Relaxed structures: amorphous Si95Sr5 oxynitride with 48% N

A learned potential made each cell by melting and quenching, and DFT then relaxed it at 0 K.

A cell of the glass, with its volume free (N30O33Si38Sr2), relaxed in r2SCAN+rVV10:
103
Lattice="10.8967 0 0 0 10.8967 0 0 0 10.8967" pbc="T T T"
O 9.376 5.908 0.193
N 0.478 4.087 0.323
N 4.156 6.914 0.395
Si 8.432 8.415 0.439
O 7.812 9.882 0.525
Si 2.451 1.426 0.592
Si 4.429 10.216 0.759
Si 5.622 1.98 0.852
Si 0.181 2.541 0.869
N 3.913 2.35 1.039
Si 7.978 3.863 0.994
N 5.717 0.324 1.238
N 9.357 2.688 1.174
Si 1.229 5.332 1.208
N 6.887 2.741 1.736
Si 9.404 6.179 1.809
N 1.577 2.155 1.949
N 2.711 4.79 1.937
Si 3.874 6.083 1.934
Si 7.093 10.432 1.882
N 8.874 7.804 1.96
N 8.067 5.121 2.216
O 0.093 6.009 2.175
N 3.791 9.659 2.199
Si 2.989 3.129 2.293
Si 8.371 2.03 2.419
O 2.657 7.173 2.358
N 8.243 0.396 2.702
N 5.146 5.469 3.045
N 6.607 9.153 2.977
Si 2.705 8.627 3.051
Si 8.022 8.147 3.398
Si 6.889 5.357 3.516
O 1.206 9.058 3.467
Si 4.971 9.617 3.539
N 3.785 3.081 3.832
N 9.011 2.356 3.984
O 7.267 6.868 4.094
O 10.352 10.854 4.246
N 5.124 0.209 4.302
Si 8.862 0.627 4.344
O 9.784 5.146 4.314
N 3.9 8.495 4.311
Si 4.209 4.698 4.365
N 9.481 8.193 4.415
Si 10.82 9.339 4.482
Si 4.36 1.689 4.783
N 7.266 4.28 4.842
O 3.182 5.909 4.809
Si 8.93 3.823 4.864
Si 9.894 6.586 5.13
O 0.582 6.78 5.522
Si 3.634 7.333 5.466
N 7.908 10.851 5.508
Si 6.305 0.356 5.694
O 3 1.297 5.667
N 5.724 2.009 5.791
O 4.957 4.51 5.768
O 0.501 9.314 6.017
Si 6.276 3.602 6.167
O 9.47 3.443 6.353
N 9.054 6.446 6.517
O 4.899 7.289 6.531
O 1.154 3.081 6.639
O 2.557 7.816 6.594
Si 0.937 7.895 6.669
Sr 7.349 8.265 6.798
Si 2.363 2.064 6.925
O 5.767 10.278 6.902
Si 10.627 3.359 7.446
O 3.677 2.802 7.613
N 6.729 3.675 7.747
O 3.491 5.533 7.839
Si 9.855 6.302 7.939
Si 4.238 6.951 8.005
O 1.962 0.957 8.072
N 0.177 7.628 8.2
O 10.461 2.02 8.389
N 10.708 4.822 8.401
Sr 4.683 0.534 8.542
Si 3.576 4.114 8.584
O 8.513 6.581 8.84
O 5.598 7.091 8.901
Si 0.597 0.921 9.024
O 3.245 7.832 8.956
O 0.095 10.284 8.967
O 2.14 3.805 9.233
Si 6.309 3.6 9.305
Si 0.19 8.758 9.538
O 4.786 4.218 9.623
Si 0.918 4.76 9.735
O 6.024 2.119 10.112
Si 7.986 5.999 10.219
N 7.38 4.431 10.39
Si 2.615 7.417 10.405
O 9.725 8.512 10.374
Si 5.515 7.619 10.475
O 1.529 8.678 10.536
O 5.095 9.225 10.511
N 0.946 1.417 10.615
N 1.575 6.115 10.572
O 3.272 0.128 10.807
N 7.133 7.343 10.879

A cell of the glass, with its volume free (N30O33Si38Sr2), relaxed in r2SCAN+rVV10:
103
Lattice="10.8166 0 0 0 10.8166 0 0 0 10.8166" pbc="T T T"
Si 6.139 3.54 0.01
N 6.873 2.053 0.425
O 2.289 7.211 0.534
Si 2.151 5.613 0.583
O 4.121 0.677 0.748
Si 5.319 10.363 0.825
N 4.683 8.774 0.981
Si 2.91 8.669 1.12
N 0.792 4.697 1.221
Si 9.946 5.299 1.214
O 5.874 4.47 1.295
O 3.442 4.987 1.298
O 8.663 0.308 1.355
Si 10.274 0.469 1.388
Si 1.28 2.945 1.473
O 8.926 4.121 1.732
Si 7.396 1.176 1.865
N 10.654 2.066 1.931
O 7.289 7.828 2.019
O 9.636 6.547 2.214
Si 5.683 8.123 2.23
O 0.081 10.081 2.244
N 6.157 0.099 2.254
Si 4.727 5.143 2.292
N 2.575 8.971 2.675
N 2.368 2.8 2.777
Si 9.44 2.971 2.762
N 4.942 6.73 2.773
Si 8.426 7.248 3.056
N 8.098 1.993 3.294
Si 1.339 9.808 3.28
N 4.427 4.403 3.728
N 5.395 8.92 3.818
Si 5.54 10.595 3.792
O 1.642 0.491 3.865
Si 2.792 1.559 3.938
O 9.066 8.448 3.885
O 4.257 0.78 4.027
O 9.988 3.788 4.027
Si 2.837 3.987 3.954
O 7.751 6.246 4.182
Si 4.649 7.441 4.328
N 1.616 5.142 4.436
O 9.407 10.74 4.743
O 6.647 0.472 4.826
Si 8.22 1.002 4.78
N 0.796 9.101 4.755
Si 9.944 9.214 5.008
Sr 5.659 2.928 5.063
Si 0.114 4.582 5.062
N 3.187 7.406 5.132
N 2.98 2.736 5.185
O 5.518 6.694 5.477
O 10.102 5.872 5.635
Si 7.04 6.255 5.65
Si 2.335 6.037 5.796
Si 2.043 8.513 5.783
N 8.409 1.764 6.335
N 0.357 3.437 6.325
O 6.979 4.755 6.299
N 9.735 8.5 6.547
Si 2.094 3.049 6.625
O 2.675 4.755 6.733
Si 10.552 6.997 6.746
N 1.387 7.197 6.668
O 2.86 9.69 6.681
O 1.866 1.355 6.846
O 7.53 7.174 6.866
Si 9.78 2.746 7.081
N 7.345 9.896 7.15
Si 8.255 8.546 7.409
O 5.485 3.34 7.521
Si 7.628 0.671 7.56
Si 2.272 0.081 7.688
Si 7.009 4.029 7.807
N 8.753 3.861 7.916
O 10.59 1.839 8.178
O 3.079 2.995 8.218
O 10.23 6.427 8.211
N 6.11 1.179 8.379
Sr 5.225 9.346 8.397
O 1.042 10.1 8.416
Si 4.678 2.115 8.451
N 3.503 0.622 8.859
O 8.453 8.111 9.006
N 8.419 0.843 9.077
Si 9.691 7.183 9.535
Si 9.873 1.48 9.573
N 7.026 4.287 9.561
Si 8.819 4.254 9.609
Si 2.884 3.427 9.809
Si 6.955 0.845 9.923
O 2.381 4.944 9.884
O 4.623 3.08 9.989
Si 0.699 9.737 9.978
O 10.76 8.288 10.138
O 9.615 2.969 10.276
N 9.406 5.709 10.438
N 6.355 10.217 10.388
N 10.703 0.341 10.55
Si 2.885 0.635 10.529
N 2.094 2.278 10.801
N 2.217 9.85 10.78

A cell of the glass, with its volume free (N30O31Si37Sr2), relaxed in r2SCAN+rVV10:
100
Lattice="10.7357 0 0 0 10.7357 0 0 0 10.7357" pbc="T T T"
Si 1.107 9.927 0.034
Si 9.833 2.77 0.41
O 5.624 9.87 0.383
O 1.789 0.552 0.539
Si 9.342 8.681 0.507
O 2.439 4.598 0.59
N 0.007 5.909 0.786
Si 6.971 3.012 0.9
N 6.219 7.371 0.94
Si 1.978 2.086 0.975
N 0.54 2.921 1.196
O 2.523 6.969 1.192
N 0.021 9.383 1.247
N 8.599 3.237 1.424
Si 1.63 5.648 1.515
N 6.466 1.534 1.726
N 8.748 7.679 1.714
Si 5.882 10.647 1.827
O 6.182 3.961 1.999
O 4.286 0.306 2.21
Si 9.808 6.44 2.179
Si 7.108 7.883 2.224
N 2.308 2.176 2.641
Si 0.957 3.261 2.863
Si 0.575 8.871 2.868
O 2.149 9.272 2.89
N 6.68 9.566 2.877
Si 6.173 2.689 3.038
O 0.255 7.275 3.005
Si 8.855 3.648 3.082
N 1.386 4.906 3.08
N 8.921 5.36 3.245
Si 3.602 1.332 3.303
O 10.259 2.951 3.658
N 4.772 2.448 3.883
O 7.613 2.853 3.913
N 7.069 7.352 3.929
Si 3.066 9.503 4.244
O 10.726 9.43 4.335
Si 6.216 8.806 4.387
O 3.086 0.382 4.496
N 4.546 8.747 4.46
Si 8.117 6.176 4.588
N 3.352 6.309 4.561
Si 2.087 5.319 4.71
O 2.59 3.736 5.054
Si 4.14 3.338 5.233
Si 3.739 7.557 5.546
O 7.528 5.086 5.604
O 9.286 6.777 5.552
N 2.33 8.725 5.581
O 5.149 4.426 5.757
Si 0.744 9.178 5.82
O 6.666 9.442 5.922
Sr 8.176 1.184 5.997
N 1.042 5.605 6.151
O 4.139 2.109 6.257
O 0.608 10.712 6.465
Si 6.472 4.544 6.709
Si 10.422 6.491 6.658
N 4.782 7.622 6.943
N 0.009 8.177 7.048
Si 5.628 9.028 7.237
N 7.031 3.064 7.275
O 4.647 10.386 7.33
O 3.279 5.816 7.393
Si 4.088 1.151 7.455
Si 1.757 5.558 7.842
Si 0.979 0.685 7.875
O 6.093 5.598 7.895
O 2.552 1.064 8.023
N 10.485 1.989 8.022
N 10.37 5.525 8.219
N 9.048 10.168 8.225
Si 4.61 6.258 8.263
Si 10.292 9.006 8.458
Si 0.007 3.725 8.555
O 4.971 1.804 8.676
Si 6.527 2.415 8.712
N 1.692 3.979 8.675
N 6.402 8.965 8.822
Si 9.289 1.048 8.957
N 7.529 1.059 8.978
N 0.683 10.202 9.102
Si 7.622 10.061 9.206
N 1.651 6.649 9.313
O 4.224 4.79 9.365
N 4.35 7.424 9.641
O 9.722 3.697 9.816
Si 0.011 6.43 9.823
N 9.897 7.934 9.758
Si 2.949 4.021 9.898
Sr 3.873 0.171 10.118
O 6.635 3.272 10.107
Si 2.806 7.404 10.359
Si 5.709 8.221 10.392
O 9.718 1.257 10.523
O 3.087 2.47 10.545
O 2.438 9.004 10.563
O 8.199 9.724 10.726

A cell of the glass, with its volume free (N30O33Si38Sr2), relaxed in r2SCAN+rVV10:
103
Lattice="11.0672 0 0 0 11.0672 0 0 0 11.0672" pbc="T T T"
Si 2.844 1.135 0.07
O 3.386 10.627 0.135
N 8.399 1.827 0.339
Si 0.448 2.747 0.271
Si 0.407 7.547 0.413
Si 8.199 7.765 0.472
O 4.039 2.12 0.59
N 7.247 6.444 0.62
N 3.772 4.691 0.743
N 1.292 1.375 0.848
O 6.409 3.652 0.798
N 1.2 6.076 0.836
Si 2.669 9.349 0.948
N 10.724 3.775 1.386
N 3.81 8.209 1.364
Si 7.498 2.478 1.492
O 8.517 8.76 1.731
Sr 6.036 10.144 1.719
O 10.916 8.062 1.793
O 6.355 1.514 2.092
Si 0.586 5.049 2.138
Si 0.784 0.358 2.178
N 10.322 10.843 2.185
N 2.045 10.194 2.292
Si 9.988 9.263 2.402
Si 3.621 4.557 2.482
O 8.272 3.306 2.69
Si 9.835 3.641 2.827
N 1.937 4.199 2.83
O 4.171 5.992 3.029
Si 4.014 7.635 2.959
O 4.361 0.643 3.121
O 4.514 3.333 3.057
Si 2.875 0.083 3.426
Si 5.365 1.971 3.361
N 10.342 5.266 3.361
N 1.653 1.207 3.539
N 5.256 8.634 3.589
O 10.763 2.716 3.803
Si 1.358 2.834 3.831
O 10.069 8.709 3.921
O 2.639 7.789 3.969
N 6.314 2.008 4.657
O 3.254 10.223 4.765
Si 4.89 9.477 4.941
Si 10.153 5.51 5.065
O 2.038 3.258 5.253
Si 2.582 8.716 5.286
Si 10.554 8.356 5.374
O 8.597 5.892 5.524
O 5.802 10.575 5.584
N 10.976 6.773 5.841
N 1.035 9.113 5.823
Si 6.46 0.996 5.897
O 10.796 4.279 5.948
N 4.086 8.544 6.194
N 9.035 8.624 6.219
Si 1.259 3.963 6.461
O 6.592 7.351 6.479
Si 8.205 7.112 6.562
N 7.828 0.32 6.829
N 1.918 5.529 7.096
Si 8.889 10.126 7.071
O 10.422 10.66 7.125
Si 5.244 7.865 7.224
O 3.477 1.656 7.281
N 5.989 1.86 7.328
Si 0.675 9.748 7.366
Si 0.486 6.489 7.468
O 4.122 4.155 7.573
N 1.165 2.844 7.748
O 1.73 10.869 7.816
Si 4.635 2.629 7.909
Si 3.352 5.49 8.027
O 4.465 6.678 7.981
Si 2.101 1.387 8.065
Si 7.218 1.163 8.22
N 8.718 6.812 8.223
N 0.226 8.188 8.204
O 5.849 8.781 8.487
O 8.237 2.26 8.725
N 10.878 5.285 8.663
N 8.675 9.518 8.707
Si 9.668 8.142 8.877
Si 0.487 3.68 9.083
Si 7.074 9.588 9.27
O 6.685 0.083 9.368
Si 9.366 5.696 9.36
O 4.84 2.697 9.514
O 2.45 1.375 9.609
O 2.875 5.855 9.587
N 10.547 2.606 9.916
Si 8.891 2.71 10.129
N 8.494 4.488 10.147
O 5.667 4.902 10.089
N 1.546 3.764 10.435
Sr 4.941 7.156 10.53
N 9.789 7.385 10.516
O 7.119 8.852 10.735
Si 7.057 4.986 10.947
Si 4.814 3.503 10.955
Si 2.349 5.115 10.965
O 1.491 8.679 10.99

A cell of the glass, with its volume free (N30O33Si38Sr2), relaxed in r2SCAN+rVV10:
103
Lattice="10.8665 0 0 0 10.8665 0 0 0 10.8665" pbc="T T T"
N 1.643 5.734 0.061
Si 8.641 10.835 0.195
Si 4.583 2.591 0.289
Si 9.396 2.77 0.278
N 4.324 6.069 0.305
N 10.081 9.916 0.288
Si 2.995 4.963 0.454
Si 5.926 5.473 0.485
O 10.792 1.829 0.576
N 5.862 3.686 0.644
Si 0.917 9.496 0.69
N 2.047 10.762 0.65
Si 3.69 0.234 0.93
N 8.496 3.425 1.623
O 8.088 0.311 1.705
N 3.935 1.81 1.676
O 4.402 9.874 1.712
Si 6.891 3.849 2.002
N 2.714 4.328 2.025
N 6.757 5.597 1.993
O 0.82 8.543 2.083
Si 0.442 1.815 2.231
N 0.088 3.463 2.242
N 10.715 5.854 2.265
Si 9.641 4.465 2.405
O 9.133 8.148 2.426
Si 1.178 4.727 2.626
Si 10.604 7.504 2.737
Si 3.129 2.793 2.754
O 10.427 0.589 2.872
N 6.261 8.237 2.86
Si 8.84 0.377 3.135
Si 4.975 9.366 3.173
N 1.753 1.99 3.41
Si 6.424 6.575 3.385
Si 7.89 8.455 3.416
N 6.591 3.378 3.623
O 3.966 3.368 3.994
N 9.15 4.55 4.027
O 3.901 8.413 4.032
O 8.287 9.952 4.008
O 8.445 1.64 4.063
O 5.406 10.595 4.061
O 5.424 5.682 4.338
O 7.743 7.057 4.32
Si 8.108 3.228 4.394
N 1.143 4.59 4.391
Si 5.296 4.055 4.52
N 10.718 7.197 4.464
Si 10.534 5.433 4.792
Si 1.282 2.902 4.869
Si 3.331 8.19 5.523
O 10.716 2.504 5.622
O 1.832 8.802 5.57
Sr 6.684 0.52 5.719
Si 0.295 8.324 5.697
O 2.438 2.5 5.954
O 3.251 6.599 5.958
O 10.238 9.621 6.039
N 8.004 3.191 6.088
N 5.238 3.415 6.126
N 10.238 4.951 6.444
Si 9.671 3.33 6.592
O 4.247 8.851 6.706
Si 3.684 3.053 6.82
O 0.112 7.406 7.013
Si 6.648 3.581 7.122
O 3.035 4.403 7.481
O 6.687 5.142 7.502
Si 3.267 6.007 7.462
Si 10.153 6.178 7.563
Si 10.02 10.198 7.596
N 8.451 0.16 7.704
O 4.005 1.872 7.914
N 6.764 8.161 7.953
Si 5.208 8.975 8.013
O 0.386 0.157 8.115
O 9.517 2.707 8.086
N 5.836 10.53 8.124
N 6.664 2.284 8.306
O 4.641 6.26 8.272
Si 7.106 6.473 8.399
O 2.29 6.874 8.393
N 8.745 6.101 8.476
Si 8.31 1.646 8.573
N 9.352 8.923 8.594
Si 7.678 9.599 8.574
Si 5.303 1.147 8.733
O 0.133 5.912 9.002
Sr 1.661 1.444 9.465
O 4.504 8.479 9.452
Si 1.422 6.821 9.76
Si 4.834 6.916 9.775
Si 9.575 5.764 9.917
N 6.487 6.371 10.005
Si 10.043 8.565 10.085
N 0.89 8.37 10.182
O 7.552 9.954 10.213
N 4.651 1.072 10.337
N 8.602 1.537 10.258
O 9.612 4.229 10.393
O 3.441 3.57 10.458
O 9.467 7.116 10.788

A cell of the glass, with its volume free (N30O33Si38Sr2), relaxed in r2SCAN+rVV10:
103
Lattice="10.9206 0 0 0 10.9206 0 0 0 10.9206" pbc="T T T"
Si 3.507 6.515 0.11
Si 1.641 8.524 0.105
O 6.115 3.914 0.207
Si 7.45 2.97 0.26
O 4.686 7.644 0.403
O 0.633 0.159 0.481
O 3.074 1.27 0.806
Si 9.42 5.396 0.794
O 5.3 10.245 0.959
N 9.101 10.162 1.026
N 0.481 2.805 1.085
N 7.149 8.194 1.079
N 7.09 1.558 1.191
N 8.71 3.847 1.208
Si 5.42 8.657 1.376
O 3.094 5.868 1.494
Si 0.428 1.201 1.733
O 1.602 8.444 1.665
Si 8.397 0.616 1.842
Si 5.913 0.423 2.011
Si 10.015 3.139 2.112
O 9.693 6.239 2.14
Si 8.157 9.164 2.088
N 9.764 1.443 2.371
Si 3.036 1.476 2.401
Sr 6.516 5.865 2.594
N 7.297 10.539 2.746
O 1.587 0.757 2.784
O 2.672 2.986 3.006
N 4.977 8.329 2.953
N 4.524 0.892 3.052
O 8.993 8.395 3.23
Sr 2.496 7.232 3.337
N 10.736 3.822 3.504
O 6.386 3.771 3.652
Si 9.453 6.866 3.67
Si 1.453 3.444 3.988
N 8.269 6.01 4.468
Si 5.167 8.956 4.467
N 10.857 6.982 4.7
Si 4.389 0.845 4.854
Si 5.507 3.654 4.902
O 8.837 2.429 5.003
Si 10.256 3.215 5.106
N 2.029 4.736 5.069
O 6.622 8.432 5.055
N 0.83 2.306 5.186
N 4.324 2.53 5.207
O 3.762 8.617 5.299
N 5.506 10.551 5.254
O 1.277 9.126 5.358
O 8.102 10.852 5.616
N 2.944 0.35 5.667
Si 0.609 5.662 5.724
N 4.752 4.831 5.896
Si 6.905 9.801 5.928
Si 3.312 3.821 6.012
Si 8.667 5.563 6.035
N 10.195 4.625 6.109
Si 0.235 8.111 6.073
Si 2.665 9.606 6.065
Si 8.299 1.433 6.17
Si 1.779 1.474 6.372
N 7.441 4.628 6.781
O 6.958 2.065 6.883
O 0.972 6.816 6.859
O 0.872 0.313 7.058
Si 5.861 5.309 7.129
O 8.868 6.848 7.113
N 10.108 9.143 7.121
N 2.578 2.864 7.223
O 5.553 6.879 7.225
N 9.466 1.366 7.357
N 7.194 9.097 7.503
O 2.482 9.119 7.606
Si 10.373 10.804 7.676
Si 8.744 8.317 7.809
Si 7.137 3.32 7.983
Si 5.958 8.103 8.209
N 5.782 4.217 8.436
O 4.693 8.94 8.685
Si 9.375 1.78 9.026
Si 2.618 2.742 8.962
Si 3.117 8.772 9.076
N 1.875 1.331 9.249
N 9.879 0.116 9.35
N 7.862 2.603 9.441
O 10.41 2.902 9.509
O 6.497 7.271 9.479
O 8.762 8.3 9.471
O 4.082 2.808 9.714
O 1.833 4.008 9.682
Si 5.01 4.099 9.913
N 2.463 7.395 9.973
O 4.257 5.472 10.055
N 2.627 9.799 10.333
O 0.107 8.755 10.449
Si 2.257 0.472 10.536
Si 0.503 3.674 10.518
Si 7.701 7.558 10.482
Si 10.257 10.125 10.724
O 8.286 6.093 10.829
O 10.782 5.136 10.908
